Relaxed surfaces of BiSe3MgY3 (Pm-3m)

Miller indices refer to the conventional cell with roughly a = 5.9 Å. A slab's termination, or an adsorbate's site, needn't be the most stable one. Unless it was free, the lattice is the bulk crystal's, which may come from another functional.

A (100) slab (3 Bi, 3 Mg, 9 Se and 9 Y atoms), relaxed in r2SCAN+rVV10 with the first 8 atoms held:
24
Lattice="5.9011 0 0 0 5.9011 0 0 0 30.0528" pbc="T T F"
Bi 0 0 13.551
Y 2.951 0 13.551
Y 0 2.951 13.551
Se 2.951 2.951 13.551
Y 0 0 16.502
Se 2.951 0 16.502
Se 0 2.951 16.502
Mg 2.951 2.951 16.502
Bi 0 0 7.095
Y 2.951 0 7.937
Y 0 2.951 7.937
Se 2.951 2.951 8.041
Y 0 0 10.465
Se 2.951 0 10.709
Se 0 2.951 10.709
Mg 2.951 2.951 10.688
Se 2.951 2.951 19.365
Bi 0 0 19.456
Y 2.951 0 19.489
Y 0 2.951 19.489
Mg 2.951 2.951 22.115
Y 0 0 22.354
Se 2.951 0 22.468
Se 0 2.951 22.468
